Relaxed crystal structures

CsNaTe2 (I4/mcm), relaxed in r2SCAN+rVV10:
{"group": "I4/mcm", "cell": {"a": 7.991, "c": 10.338}, "sites": [["Cs", "4a", 0, 0, 0.25], ["Na", "4b", 0, 0.5, 0.25], ["Te", "8h", 0.1277, 0.6277, 0]]}

RaTe2 (I4/mcm), relaxed in r2SCAN+rVV10:
{"group": "I4/mcm", "cell": {"a": 7.326, "c": 9.236}, "sites": [["Ra", "4a", 0, 0, 0.25], ["Te", "8h", 0.1346, 0.6346, 0]]}
